Relaxed point defects in AsSb3S4Br4 (P1)

Each is one defect in a periodic cell, named by the atoms that it adds and removes. Nearby atoms may have rearranged, and its site needn't be the most stable one. Unless it was free, the lattice is the bulk crystal's, which may come from another functional.

As in place of one S atom (As5Br16S15Sb12, charge +4, atomic moments summing to 0.7 μB), loosely relaxed in r2SCAN+rVV10:
48
Lattice="-8.2396 -7.8412 0.0424 -8.3954 8.0039 0.0017 0.1044 -7.8977 -9.6557" pbc="T T T"
S -1.221 -7.739 -9.161
S -9.456 -11.69 -9.138
S -9.491 -7.876 -8.998
S -9.453 -3.637 -8.972
As -7.197 -11.621 -8.658
As -15.713 -7.223 -8.38
As -7.237 -3.235 -8.36
Br -12.29 -5.737 -8.186
Br -4.242 -5.833 -7.972
Br -4.102 -9.862 -7.926
Br -12.547 -9.785 -7.908
As -7.491 -7.81 -7.875
Br -8.355 2.046 -6.603
Br -8.252 -5.986 -6.459
Br -8.125 -1.873 -6.527
Br -8.195 -9.578 -6.406
Sb -3.203 -3.858 -6.255
Sb -3.062 -7.693 -6.181
Sb -11.331 -3.624 -6.159
Sb -11.287 -7.766 -5.989
S -5.386 -7.838 -5.282
S -5.48 -3.875 -5.262
S -13.67 -3.836 -5.273
S -5.436 0.162 -5.286
S -2.714 -5.825 -4.4
S -2.721 -1.861 -4.375
S -10.971 -1.758 -4.413
S -10.891 -5.795 -4.335
Sb -5.066 -5.84 -3.613
Sb -13.304 -1.822 -3.565
Sb -5.061 -1.833 -3.555
Sb -13.197 -5.752 -3.509
Br -8.248 3.987 -3.297
Br -8.191 0.317 -3.216
Br -8.177 -3.88 -3.124
Br -8.067 -7.748 -2.968
As -7.654 2.194 -1.872
Br -12.26 -3.793 -1.628
Br -3.933 -3.801 -1.634
Br -12.326 0.098 -1.581
Br -4.107 0.125 -1.614
Sb -9.334 -5.744 -1.452
Sb -9.321 -1.918 -1.168
Sb -1.042 -1.773 -1.135
Sb -10.435 2.173 -0.592
S -6.982 -5.683 -0.399
S -6.956 -1.945 -0.386
S -7.055 6.149 -0.383

As in place of one Br atom (As5Br15S16Sb12, charge +2), loosely relaxed in r2SCAN+rVV10:
48
Lattice="-8.2396 -7.8412 0.0424 -8.3954 8.0039 0.0017 0.1044 -7.8977 -9.6557" pbc="T T T"
S -9.501 -11.676 -9.076
S -1.204 -7.744 -9.098
S -9.336 -7.479 -9.031
S -9.418 -4.01 -8.992
As -7.107 -6.972 -8.545
As -7.208 -3.286 -8.487
As -7.318 -11.292 -8.335
As -15.649 -7.193 -8.334
Br -4.232 -5.896 -7.958
Br -4.199 -9.88 -7.932
Br -12.557 -9.834 -7.918
Br -12.623 -5.844 -7.915
As -9.116 -5.783 -7.545
Br -8.291 -9.816 -6.565
Br -8.278 -1.963 -6.617
Br -8.382 2.027 -6.549
Sb -11.515 -7.77 -6.078
Sb -3.151 -7.824 -6.116
Sb -3.183 -3.854 -6.114
Sb -11.546 -3.747 -6.107
S -5.464 -7.863 -5.187
S -5.497 -3.952 -5.176
S -13.827 -3.832 -5.173
S -5.561 0.013 -5.199
S -2.689 -5.892 -4.363
S -11.01 -5.828 -4.391
S -2.782 -1.925 -4.372
S -11.067 -1.822 -4.377
Sb -13.306 -5.821 -3.472
Sb -5.084 -1.984 -3.461
Sb -13.369 -1.823 -3.456
Sb -4.964 -5.915 -3.387
Br -8.283 4.127 -3.176
Br -8.214 -7.896 -3.07
Br -8.271 -3.787 -3.093
Br -8.176 0.078 -3.068
Br -3.864 -3.935 -1.604
Br -12.164 -3.802 -1.631
Br -3.912 0.029 -1.611
Br -12.232 0.132 -1.592
Sb -9.221 2.218 -1.548
Sb -9.232 -2.009 -1.362
Sb -1.013 -1.624 -1.309
Sb -9.362 -5.708 -1.086
S -6.882 2.338 -0.607
S -7.08 6.166 -0.421
S -6.982 -5.779 -0.345
S -6.999 -1.92 -0.346

As in place of one Br atom (As5Br15S16Sb12, charge +4), loosely relaxed in r2SCAN+rVV10:
48
Lattice="-8.2396 -7.8412 0.0424 -8.3954 8.0039 0.0017 0.1044 -7.8977 -9.6557" pbc="T T T"
S -9.643 -11.716 -9.197
S -1.294 -7.776 -9.186
S -9.534 -7.728 -9.159
S -9.491 -3.796 -9.154
As -7.308 -7.765 -8.786
As -15.782 -7.28 -8.436
As -7.404 -3.265 -8.431
As -7.56 -11.509 -8.332
Br -4.217 -5.84 -8.165
Br -4.155 -9.831 -7.913
Br -12.43 -9.742 -7.856
Br -12.534 -5.776 -7.916
As -6.084 -5.825 -6.639
Br -8.299 -1.972 -6.554
Br -8.461 2.126 -6.601
Br -8.436 -9.939 -6.514
Sb -11.514 -3.709 -6.222
Sb -11.416 -7.641 -6.117
Sb -2.973 -3.69 -6.11
Sb -11.348 0.226 -5.949
S -5.433 -7.626 -5.397
S -5.427 -4.057 -5.354
S -13.853 -3.796 -5.27
S -5.544 0.096 -5.314
S -2.839 -1.892 -4.353
S -2.625 -5.829 -4.261
S -11.124 -5.732 -4.324
S -11.213 -1.743 -4.345
Sb -13.498 -5.765 -3.635
Sb -13.53 -2.02 -3.384
Sb -5.163 -1.69 -3.433
Sb -4.866 -5.841 -3.177
Br -8.242 -0.025 -3.171
Br -8.166 -7.795 -3.081
Br -8.208 -3.813 -3.051
Br -8.142 4.105 -3.036
Br -4.152 -0.067 -1.656
Br -4.024 -3.857 -1.569
Br -12.511 -3.637 -1.611
Br -12.375 0.177 -1.544
Sb -9.317 -5.737 -1.355
Sb -9.448 -1.78 -1.355
Sb -1.029 -1.815 -1.29
Sb -9.299 2.175 -1.28
S -6.979 1.869 -0.509
S -7.113 -1.87 -0.378
S -7.037 -5.746 -0.342
S -7.107 6.24 -0.345

As in place of one Br atom (As5Br15S16Sb12, charge -2), loosely relaxed in r2SCAN+rVV10:
48
Lattice="-8.2396 -7.8412 0.0424 -8.3954 8.0039 0.0017 0.1044 -7.8977 -9.6557" pbc="T T T"
S -9.527 -11.728 -9.188
S -9.519 -7.796 -9.157
S -1.222 -7.828 -9.209
S -9.63 -3.767 -9.167
As -15.641 -7.582 -8.629
As -7.383 -11.519 -8.469
As -7.458 -7.343 -8.16
Br -4.147 -9.821 -7.957
Br -4.132 -5.872 -7.985
Br -12.502 -5.812 -7.978
As -7.662 -4.019 -7.981
Br -12.395 -9.711 -7.927
Br -8.304 -9.845 -6.539
As -8.354 -5.803 -6.478
Br -8.469 -2.026 -6.452
Br -8.583 2.093 -6.526
Sb -2.992 -7.659 -6.152
Sb -11.237 -7.5 -6.198
Sb -3.02 -3.715 -6.172
Sb -11.405 -3.634 -6.144
S -5.372 -7.792 -5.316
S -13.779 -3.769 -5.29
S -5.399 -3.833 -5.347
S -5.434 0.145 -5.343
S -2.727 -5.793 -4.379
S -11.061 -5.683 -4.364
S -11.089 -1.772 -4.366
S -2.713 -1.838 -4.414
Sb -5.092 -5.794 -3.607
Sb -13.431 -5.745 -3.595
Sb -5.05 -1.821 -3.607
Sb -13.424 -1.76 -3.522
Br -8.195 -7.69 -3.219
Br -8.152 -3.939 -3.151
Br -8.098 0.112 -3.025
Br -8.119 4.066 -3.004
Br -3.992 -3.872 -1.698
Br -4.034 0.095 -1.685
Br -12.331 0.202 -1.699
Br -12.361 -3.716 -1.635
Sb -9.266 -5.798 -1.379
Sb -0.93 -1.891 -1.245
Sb -9.292 -1.824 -1.234
Sb -9.325 2.143 -1.202
S -6.976 -5.842 -0.406
S -6.992 -2.047 -0.381
S -7.052 6.342 -0.414
S -7.055 2.153 -0.196

As in place of one Br atom (As5Br15S16Sb12, charge -4), loosely relaxed in r2SCAN+rVV10:
48
Lattice="-8.2396 -7.8412 0.0424 -8.3954 8.0039 0.0017 0.1044 -7.8977 -9.6557" pbc="T T T"
S -9.557 -7.789 -9.146
S -1.163 -7.758 -9.115
S -9.616 -3.731 -9.105
S -9.267 -11.905 -9.002
As -7.349 -7.682 -8.625
As -7.02 -11.906 -8.476
As -7.481 -3.421 -8.354
As -12.375 -5.777 -8.246
As -14.815 -6.332 -8.071
Br -12.365 -9.848 -7.97
Br -4.182 -9.797 -7.988
Br -4.2 -5.885 -7.987
Br -8.244 -10.02 -6.567
Br -8.357 -1.898 -6.55
Br -8.576 -5.848 -6.481
Sb -11.405 -7.519 -6.361
Sb -11.579 -3.908 -6.398
Sb -2.996 -7.749 -6.053
Sb -3 -3.842 -6.085
Br -8.877 1.855 -6.069
S -5.451 -3.892 -5.38
S -5.5 0.094 -5.393
S -5.491 -7.832 -5.315
S -13.843 -3.837 -5.33
S -11.108 -5.741 -4.439
S -2.72 -1.989 -4.374
S -2.923 -5.86 -4.253
S -11.117 -1.721 -4.337
Sb -5.311 -5.859 -3.692
Sb -13.441 -5.787 -3.631
Sb -5.033 -1.932 -3.603
Sb -13.408 -1.769 -3.549
Br -8.085 -3.663 -3.084
Br -8.447 0.139 -3.12
Br -8.263 3.949 -3.067
Br -8.058 -7.907 -3.022
Br -4.008 0.079 -1.791
Br -12.299 -3.834 -1.684
Br -4.079 -3.793 -1.646
Br -12.541 0.154 -1.603
Sb -9.246 -1.839 -1.255
Sb -9.37 2.206 -1.265
Sb -9.298 -5.899 -1.054
Sb -1.012 -1.726 -1.116
S -6.766 -5.629 -0.575
S -6.96 -1.511 -0.483
S -7.086 2.072 -0.368
S -7.083 5.991 -0.295

As in place of one Br atom (As5Br15S16Sb12, charge +3, atomic moments summing to 0.5 μB), loosely relaxed in r2SCAN+rVV10:
48
Lattice="-8.2396 -7.8412 0.0424 -8.3954 8.0039 0.0017 0.1044 -7.8977 -9.6557" pbc="T T T"
S -9.567 -11.639 -9.167
S -1.233 -7.783 -9.182
S -9.51 -3.79 -9.15
S -9.495 -7.683 -9.143
As -7.266 -7.663 -8.758
As -15.718 -7.253 -8.432
As -7.412 -3.287 -8.42
As -7.479 -11.38 -8.319
Br -4.03 -5.889 -8.187
Br -4.187 -9.834 -7.929
Br -12.505 -9.743 -7.889
Br -12.553 -5.809 -7.912
Br -8.333 -1.957 -6.562
Br -8.417 2.121 -6.622
Br -8.328 -9.884 -6.528
As -6.526 -5.897 -6.317
Sb -3.063 -7.726 -6.177
Sb -3.121 -3.886 -6.195
Sb -11.498 -3.728 -6.16
Sb -11.442 -7.728 -6.143
S -5.487 -7.643 -5.335
S -5.52 -4.088 -5.319
S -13.845 -3.817 -5.256
S -5.551 0.079 -5.297
S -2.881 -1.975 -4.42
S -11.225 -1.724 -4.407
S -11.104 -5.757 -4.343
S -2.66 -5.84 -4.349
Sb -13.469 -5.787 -3.622
Sb -13.481 -2.029 -3.378
Sb -5.138 -1.724 -3.419
Sb -4.883 -5.863 -3.211
Br -8.236 0.022 -3.16
Br -8.19 -7.799 -3.075
Br -8.159 4.096 -3.067
Br -8.206 -3.78 -3.014
Br -4.113 -0.053 -1.66
Br -4.008 -3.866 -1.586
Br -12.456 -3.664 -1.6
Br -12.326 0.168 -1.574
Sb -9.314 -5.703 -1.272
Sb -1.003 -1.8 -1.301
Sb -9.418 -1.744 -1.345
Sb -9.284 2.214 -1.284
S -6.954 1.955 -0.491
S -7.004 -5.758 -0.359
S -7.071 -1.788 -0.367
S -7.087 6.187 -0.353

As in place of one Br atom (As5Br15S16Sb12, charge -1, atomic moments summing to 0.5 μB), loosely relaxed in r2SCAN+rVV10:
48
Lattice="-8.2396 -7.8412 0.0424 -8.3954 8.0039 0.0017 0.1044 -7.8977 -9.6557" pbc="T T T"
S -9.544 -11.712 -9.177
S -1.225 -7.812 -9.208
S -9.456 -7.709 -9.136
S -9.552 -3.787 -9.149
As -15.643 -7.535 -8.622
As -7.4 -11.516 -8.436
As -7.345 -7.33 -8.311
As -7.518 -3.878 -8.095
Br -4.166 -5.875 -7.981
Br -4.147 -9.834 -7.941
Br -12.436 -9.71 -7.913
Br -12.527 -5.809 -7.944
As -8.324 -5.718 -6.669
Br -8.3 -9.83 -6.565
Br -8.392 -2.035 -6.497
Br -8.581 2.095 -6.526
Sb -3.02 -7.704 -6.152
Sb -11.414 -7.68 -6.14
Sb -3.051 -3.81 -6.141
Sb -11.452 -3.676 -6.123
S -5.392 -7.783 -5.287
S -5.426 -3.895 -5.3
S -13.797 -3.753 -5.257
S -5.505 0.083 -5.293
S -2.715 -5.81 -4.368
S -11.083 -5.726 -4.353
S -2.77 -1.879 -4.39
S -11.095 -1.768 -4.364
Sb -5.06 -5.828 -3.519
Sb -13.415 -5.734 -3.532
Sb -5.103 -1.881 -3.532
Sb -13.429 -1.757 -3.509
Br -8.219 -7.696 -3.222
Br -8.182 -3.909 -3.153
Br -8.12 0.105 -3.063
Br -8.127 4.096 -3.054
Br -3.958 -3.871 -1.66
Br -4.061 0.074 -1.679
Br -12.27 0.208 -1.666
Br -12.358 -3.739 -1.638
Sb -9.286 -5.766 -1.372
Sb -9.289 2.179 -1.263
Sb -9.271 -1.807 -1.209
Sb -0.905 -1.849 -1.246
S -6.992 -5.812 -0.405
S -6.982 -2.046 -0.375
S -15.268 -1.445 -0.4
S -6.992 2.18 -0.313

As in place of one Br atom (As5Br15S16Sb12, charge -3, atomic moments summing to 0.5 μB), loosely relaxed in r2SCAN+rVV10:
48
Lattice="-8.2396 -7.8412 0.0424 -8.3954 8.0039 0.0017 0.1044 -7.8977 -9.6557" pbc="T T T"
S -9.592 -7.785 -9.21
S -9.566 -11.677 -9.121
S -1.127 -7.827 -9.083
S -9.576 -3.763 -9.129
As -7.465 -7.537 -8.472
As -7.435 -11.406 -8.36
As -7.43 -3.405 -8.384
As -14.578 -6.721 -8.192
As -12.339 -5.828 -8.245
Br -4.226 -9.813 -8.016
Br -4.213 -5.923 -7.991
Br -12.472 -9.821 -7.924
Br -8.325 -1.941 -6.554
Br -8.387 -9.77 -6.495
Br -8.443 -5.937 -6.543
Br -8.695 2.293 -6.46
Sb -11.416 -7.556 -6.385
Sb -11.602 -3.936 -6.393
Sb -3.066 -7.804 -6.127
Sb -3.02 -3.853 -6.087
S -5.482 0.051 -5.368
S -5.446 -7.829 -5.295
S -5.445 -3.942 -5.312
S -13.855 -3.828 -5.344
S -11.079 -5.744 -4.461
S -11.113 -1.751 -4.38
S -2.778 -5.884 -4.327
S -2.755 -2.016 -4.345
Sb -5.129 -5.86 -3.56
Sb -13.412 -5.808 -3.645
Sb -5.065 -1.955 -3.584
Sb -13.391 -1.82 -3.563
Br -8.164 -3.764 -3.096
Br -8.227 0.074 -3.118
Br -8.184 3.93 -3.073
Br -8.016 -7.805 -2.957
Br -4.045 0.085 -1.765
Br -12.307 -3.827 -1.685
Br -4.01 -3.883 -1.628
Br -12.45 0.137 -1.616
Sb -9.344 -1.884 -1.379
Sb -9.364 2.21 -1.285
Sb -0.998 -1.738 -1.125
Sb -9.265 -5.923 -0.98
S -7.08 2.001 -0.356
S -6.863 -5.459 -0.295
S -7.073 -1.826 -0.322
S -7.057 5.969 -0.338

S in place of one Sb atom (As4Br16S17Sb11, charge +1), loosely relaxed in r2SCAN+rVV10:
48
Lattice="-8.2396 -7.8412 0.0424 -8.3954 8.0039 0.0017 0.1044 -7.8977 -9.6557" pbc="T T T"
S -1.246 -7.78 -9.162
S -9.559 -7.737 -9.158
S -9.578 -3.709 -9.167
S -9.542 -11.618 -9.131
As -7.404 -11.314 -8.392
As -7.428 -7.393 -8.428
As -15.753 -7.246 -8.368
As -7.453 -3.367 -8.427
Br -12.337 -5.831 -8.071
Br -4.205 -5.926 -8.008
Br -4.256 -9.984 -7.864
Br -12.594 -9.647 -7.837
Br -8.457 2.028 -6.559
Br -8.252 -9.908 -6.474
Br -8.455 -5.921 -6.483
Br -8.345 -1.909 -6.532
Sb -11.269 -7.772 -6.326
Sb -11.297 -3.687 -6.263
Sb -3.136 -7.751 -6.128
Sb -3.174 -3.874 -6.105
S -5.45 -7.846 -5.257
S -13.647 -4.116 -5.292
S -5.502 -3.937 -5.268
S -5.385 0.343 -5.327
S -2.781 -5.854 -4.36
S -11.033 -5.808 -4.401
S -11.062 -1.853 -4.407
S -2.75 -1.894 -4.432
S -13.084 -5.81 -4.158
Sb -5.201 -5.887 -3.662
Sb -13.285 -1.907 -3.28
Sb -4.964 -1.884 -3.296
Br -8.148 -3.875 -3.055
Br -8.173 0.144 -3.058
Br -8.187 4.005 -3.08
Br -8.12 -7.8 -3.048
Br -12.302 -3.761 -1.619
Br -4.032 -3.763 -1.635
Br -12.363 0.007 -1.642
Br -3.994 -0.017 -1.643
Sb -1.003 -1.758 -1.292
Sb -9.321 -1.708 -1.294
Sb -9.314 2.262 -1.318
Sb -9.304 -5.647 -1.221
S -7.09 6.104 -0.36
S -6.992 -5.78 -0.308
S -7.024 -1.792 -0.308
S -7.049 2.095 -0.329

S in place of one Sb atom (As4Br16S17Sb11, charge -1), loosely relaxed in r2SCAN+rVV10:
48
Lattice="-8.2396 -7.8412 0.0424 -8.3954 8.0039 0.0017 0.1044 -7.8977 -9.6557" pbc="T T T"
S -9.395 -11.627 -9.179
S -9.505 -7.69 -9.218
S -9.596 -3.752 -9.121
S -1.303 -7.964 -9.013
As -7.221 -11.182 -8.455
As -7.411 -7.299 -8.438
As -7.469 -3.395 -8.395
As -7.63 0.422 -8.33
Br -4.19 -5.93 -7.959
Br -4.231 -9.879 -7.945
Br -12.397 -9.825 -7.948
Br -12.575 -5.815 -7.949
Br -8.288 -9.864 -6.63
Br -8.307 -5.916 -6.515
Br -8.356 -2.033 -6.497
Br -8.488 2.006 -6.547
Sb -3.125 -7.81 -6.137
Sb -11.417 -7.725 -6.117
Sb -3.082 -3.863 -6.119
Sb -11.462 -3.8 -6.107
S -5.421 -3.918 -5.308
S -5.506 0.046 -5.297
S -5.46 -7.897 -5.249
S -13.791 -3.841 -5.234
S -2.753 -5.903 -4.355
S -10.995 -5.789 -4.355
S -2.73 -1.912 -4.415
S -11.092 -1.842 -4.358
Sb -5.112 -1.956 -3.563
Sb -5.103 -5.899 -3.533
Sb -13.323 -5.819 -3.473
Sb -13.424 -1.86 -3.497
Br -7.978 -3.424 -3.333
Br -8.152 0.221 -3.14
Br -8.164 4.038 -3.101
Br -8.067 -7.862 -3.017
Br -4.021 -3.922 -1.663
Br -3.989 0.073 -1.708
Br -12.265 -3.834 -1.64
Br -12.406 0.175 -1.629
Sb -9.172 -1.724 -1.491
Sb -9.364 2.317 -1.253
Sb -1.001 -1.657 -1.246
S -9.035 -5.291 -0.862
S -6.912 -1.75 -0.408
S -7.04 2.168 -0.361
S -7.178 -5.799 -0.283
S -7.09 6.119 -0.303

S in place of one Sb atom (As4Br16S17Sb11, charge -3), loosely relaxed in r2SCAN+rVV10:
48
Lattice="-8.2396 -7.8412 0.0424 -8.3954 8.0039 0.0017 0.1044 -7.8977 -9.6557" pbc="T T T"
S -9.491 -11.534 -9.152
S -9.583 -7.722 -9.168
S -9.571 -3.771 -9.155
S -1.234 -7.953 -9.05
As -7.38 -11.512 -8.617
As -7.494 -7.58 -8.351
As -15.796 -7.432 -8.416
As -7.485 -3.52 -8.338
Br -12.43 -9.754 -7.893
Br -4.138 -9.809 -7.949
Br -12.551 -5.781 -7.944
Br -4.104 -5.833 -7.937
Br -8.466 2.079 -6.628
Br -8.359 -5.805 -6.458
Br -8.338 -2.059 -6.475
Br -8.489 -9.482 -6.405
Sb -3.028 -7.797 -6.134
Sb -11.296 -7.733 -6.059
Sb -11.427 -3.789 -6.125
Sb -3.015 -3.786 -6.125
S -5.379 -7.844 -5.313
S -13.775 -3.814 -5.272
S -5.381 -3.841 -5.305
S -5.461 0.099 -5.288
S -11.086 -1.809 -4.385
S -2.746 -5.832 -4.35
S -11.023 -5.74 -4.306
S -2.768 -1.842 -4.342
Sb -5.111 -5.844 -3.557
Sb -5.168 -1.873 -3.539
Sb -13.469 -1.809 -3.539
Sb -5.14 2.059 -3.513
Br -7.963 -3.372 -3.269
Br -7.796 -8.213 -3.156
Br -8.18 0.256 -3.124
Br -8.132 4.005 -3.065
Br -4.037 0.113 -1.67
Br -4.075 -3.894 -1.649
Br -12.336 -3.759 -1.639
Br -12.434 0.219 -1.647
S -9.055 -5.803 -1.432
Sb -9.294 -1.929 -1.309
Sb -9.287 2.14 -1.269
Sb -0.94 -1.734 -1.223
S -7.309 -5.759 -0.628
S -6.997 -1.753 -0.326
S -7.035 2.049 -0.279
S -7.055 6.09 -0.245

S in place of one Sb atom (As4Br16S17Sb11, charge -5), loosely relaxed in r2SCAN+rVV10:
48
Lattice="-8.2396 -7.8412 0.0424 -8.3954 8.0039 0.0017 0.1044 -7.8977 -9.6557" pbc="T T T"
S -9.607 -11.47 -9.162
S -9.591 -7.723 -9.093
S -9.552 -3.817 -9.112
S -1.255 -8.014 -9.044
As -7.483 -11.566 -8.619
As -15.808 -7.422 -8.466
Br -13.098 -5.423 -8.457
As -7.456 -7.715 -8.38
As -7.472 -3.488 -8.299
Br -4.253 -9.691 -7.957
Br -4.137 -5.798 -8.002
Br -12.445 -9.608 -7.79
Br -8.499 2.113 -6.695
Br -8.256 -2.038 -6.458
Br -8.279 -9.64 -6.395
Sb -11.539 -4.484 -6.409
Br -8.305 -5.809 -6.305
Sb -3.056 -7.894 -6.198
Sb -3.007 -3.702 -6.121
Sb -11.098 -7.274 -5.929
S -5.394 -7.794 -5.354
S -5.383 -3.845 -5.353
S -13.729 -4.034 -5.24
S -5.272 0.26 -5.236
S -2.735 -5.82 -4.384
S -11.042 -1.715 -4.439
S -2.669 -2.031 -4.253
S -10.884 -5.632 -3.961
Sb -5.078 -5.831 -3.643
Sb -13.315 -1.829 -3.627
Sb -4.999 -1.898 -3.544
Sb -5.074 2.057 -3.424
Br -7.991 -3.345 -3.219
Br -7.827 -8.25 -3.128
Br -8.146 0.282 -3.144
Br -8.073 3.966 -2.995
Br -4.129 -3.839 -1.653
Br -12.344 -3.573 -1.562
Br -3.982 -0.054 -1.59
Br -12.495 0.211 -1.642
S -9.21 -5.83 -1.453
Sb -9.359 -1.918 -1.334
Sb -0.949 -1.759 -1.244
Sb -9.253 2.103 -1.241
S -7.453 -5.731 -0.644
S -7.055 -1.752 -0.328
S -7.011 1.968 -0.257
S -7.062 6.086 -0.235

S in place of one Sb atom (As4Br16S17Sb11, charge -2, atomic moments summing to 0.7 μB), loosely relaxed in r2SCAN+rVV10:
48
Lattice="-8.2396 -7.8412 0.0424 -8.3954 8.0039 0.0017 0.1044 -7.8977 -9.6557" pbc="T T T"
S -9.477 -11.562 -9.246
S -9.548 -7.716 -9.169
S -9.585 -3.79 -9.146
S -1.262 -7.968 -9.026
As -7.42 -11.303 -8.48
As -7.445 -7.441 -8.421
As -7.496 -3.457 -8.357
As -7.578 0.368 -8.391
Br -4.164 -5.877 -7.952
Br -12.453 -9.767 -7.914
Br -4.197 -9.827 -7.936
Br -12.571 -5.813 -7.938
Br -8.479 2.062 -6.599
Br -8.321 -5.899 -6.459
Br -8.373 -2.049 -6.497
Br -8.269 -9.813 -6.443
Sb -3.082 -7.777 -6.153
Sb -11.37 -7.699 -6.106
Sb -11.448 -3.767 -6.118
Sb -3.047 -3.803 -6.139
S -5.418 -7.843 -5.284
S -5.402 -3.854 -5.303
S -13.782 -3.831 -5.252
S -5.474 0.089 -5.283
S -2.759 -5.836 -4.363
S -2.742 -1.873 -4.391
S -11.111 -1.815 -4.379
S -11.02 -5.749 -4.331
Sb -5.11 -5.85 -3.548
Sb -5.114 -1.904 -3.543
Sb -13.464 -1.825 -3.533
Sb -5.121 2.054 -3.495
Br -7.991 -3.352 -3.314
Br -7.984 -8.082 -3.148
Br -8.173 0.265 -3.144
Br -8.158 4.013 -3.054
Br -4.039 -3.895 -1.653
Br -3.976 0.114 -1.688
Br -12.41 0.189 -1.667
Br -12.313 -3.771 -1.639
Sb -9.255 -1.874 -1.407
S -8.886 -5.69 -1.288
Sb -9.335 2.175 -1.274
Sb -0.994 -1.718 -1.223
S -7.147 -5.863 -0.428
S -6.983 -1.739 -0.351
S -7.04 2.089 -0.32
S -7.084 6.112 -0.268

S in place of one As atom (As3Br16S17Sb12, charge +1), loosely relaxed in r2SCAN+rVV10:
48
Lattice="-8.2396 -7.8412 0.0424 -8.3954 8.0039 0.0017 0.1044 -7.8977 -9.6557" pbc="T T T"
S -9.481 -11.645 -9.175
S -1.313 -7.748 -9.229
S -9.581 -3.733 -9.17
S -9.513 -7.672 -9.124
S -16.011 -7.181 -8.6
As -7.349 -11.243 -8.413
As -7.346 -7.282 -8.408
As -7.453 -3.335 -8.397
Br -4.181 -9.886 -7.947
Br -12.478 -9.773 -7.926
Br -4.232 -5.903 -7.941
Br -12.524 -5.844 -7.92
Br -8.245 -9.889 -6.566
Br -8.301 -5.879 -6.553
Br -8.369 -1.904 -6.583
Br -8.423 1.963 -6.607
Sb -11.447 -3.761 -6.156
Sb -3.135 -3.837 -6.18
Sb -3.092 -7.817 -6.14
Sb -11.404 -7.718 -6.134
S -5.482 0.051 -5.266
S -5.418 -7.882 -5.247
S -5.45 -3.9 -5.247
S -13.766 -3.844 -5.227
S -2.68 -5.876 -4.405
S -11.004 -5.786 -4.362
S -2.709 -1.927 -4.4
S -11.036 -1.832 -4.381
Sb -4.994 -5.889 -3.526
Sb -13.324 -5.81 -3.493
Sb -5.021 -1.919 -3.532
Sb -13.353 -1.833 -3.512
Br -8.127 -7.814 -3.056
Br -8.149 0.099 -3.092
Br -8.222 4.116 -3.08
Br -8.069 -3.943 -3.038
Br -3.974 -3.927 -1.623
Br -12.227 -3.824 -1.609
Br -12.29 0.14 -1.624
Br -3.934 0.068 -1.602
Sb -9.43 -5.586 -1.389
Sb -0.975 -1.881 -1.381
Sb -9.308 -1.63 -1.253
Sb -9.356 2.237 -1.238
S -7.026 2.151 -0.366
S -7.078 -5.982 -0.318
S -6.99 -1.794 -0.345
S -7.105 6.134 -0.347

S in place of one As atom (As3Br16S17Sb12, charge -1), loosely relaxed in r2SCAN+rVV10:
48
Lattice="-8.2396 -7.8412 0.0424 -8.3954 8.0039 0.0017 0.1044 -7.8977 -9.6557" pbc="T T T"
S -9.569 -11.624 -9.168
S -9.595 -7.758 -9.166
S -9.675 -3.853 -9.156
S -0.878 -7.874 -9.132
S -15.481 -8.035 -8.878
As -7.4 -7.77 -8.529
As -7.41 -11.712 -8.399
As -7.633 -3.814 -8.141
Br -4.076 -5.877 -7.994
Br -4.122 -9.753 -7.944
Br -12.468 -9.703 -7.913
Br -12.536 -5.79 -7.902
Br -8.473 2.378 -6.634
Br -8.474 -9.618 -6.495
Br -8.47 -5.82 -6.493
Br -8.426 -2.137 -6.484
Sb -3.052 -7.763 -6.16
Sb -11.383 -7.704 -6.149
Sb -11.438 -3.775 -6.093
Sb -3.006 -3.803 -6.123
S -5.396 -7.772 -5.296
S -13.799 -3.789 -5.251
S -5.406 -3.841 -5.31
S -5.501 0.086 -5.287
S -2.696 -5.78 -4.374
S -11.111 -1.783 -4.361
S -2.75 -1.843 -4.372
S -11.053 -5.735 -4.334
Sb -5.045 -5.799 -3.581
Sb -13.392 -5.776 -3.525
Sb -5.088 -1.863 -3.543
Sb -13.434 -1.783 -3.53
Br -8.223 -3.673 -3.177
Br -8.261 0.199 -3.213
Br -8.189 4.184 -3.018
Br -8.008 -7.788 -2.919
Br -3.917 -3.816 -1.655
Br -3.934 0.1 -1.665
Br -12.373 -3.729 -1.629
Br -12.395 0.206 -1.64
Sb -1.069 -2.016 -1.315
Sb -9.325 -1.859 -1.341
Sb -9.351 2.018 -1.251
Sb -9.165 -5.753 -1.186
S -6.914 -5.315 -0.367
S -7.042 -1.694 -0.373
S -7.067 2.011 -0.329
S -7.128 5.914 -0.232

S in place of one As atom (As3Br16S17Sb12, charge -3), loosely relaxed in r2SCAN+rVV10:
48
Lattice="-8.2396 -7.8412 0.0424 -8.3954 8.0039 0.0017 0.1044 -7.8977 -9.6557" pbc="T T T"
S -9.608 -7.764 -9.194
S -1.277 -7.811 -9.213
S -9.602 -11.685 -9.133
S -9.58 -3.768 -9.148
S -14.836 -7.05 -8.843
As -7.461 -11.643 -8.365
As -7.493 -7.613 -8.423
As -7.432 -3.468 -8.443
Br -4.165 -5.864 -7.968
Br -4.06 -9.872 -7.913
Br -12.475 -9.739 -7.889
Br -12.22 -5.629 -7.853
Br -8.329 -1.857 -6.605
Br -8.407 -5.891 -6.493
Br -0.28 -5.635 -6.539
Br -8.527 -9.623 -6.379
Sb -11.279 -7.795 -6.075
Sb -3.003 -7.803 -6.14
Sb -3.029 -3.872 -6.15
Sb -11.241 -3.821 -6.084
S -5.483 0.104 -5.377
S -5.388 -7.832 -5.334
S -5.444 -3.922 -5.35
S -13.657 -3.786 -5.313
S -2.767 -5.819 -4.361
S -11.052 -5.813 -4.299
S -2.847 -1.882 -4.342
S -11.068 -1.706 -4.318
Sb -13.451 -5.789 -3.607
Sb -5.127 -5.83 -3.595
Sb -5.233 -1.881 -3.611
Sb -13.406 -1.799 -3.554
Br -8.173 -3.775 -3.089
Br -8.207 0.111 -3.136
Br -8.159 3.918 -3.139
Br -8.033 -7.768 -2.952
Br -12.35 -3.766 -1.672
Br -4.051 -3.826 -1.701
Br -4.243 0.029 -1.737
Br -12.347 0.202 -1.683
Sb -9.314 -1.877 -1.301
Sb -9.315 2.197 -1.297
Sb -1.003 -1.75 -1.159
Sb -9.448 -5.907 -1.091
S -7.056 5.87 -0.409
S -6.932 -5.597 -0.275
S -7.064 -1.869 -0.266
S -7.063 1.988 -0.31
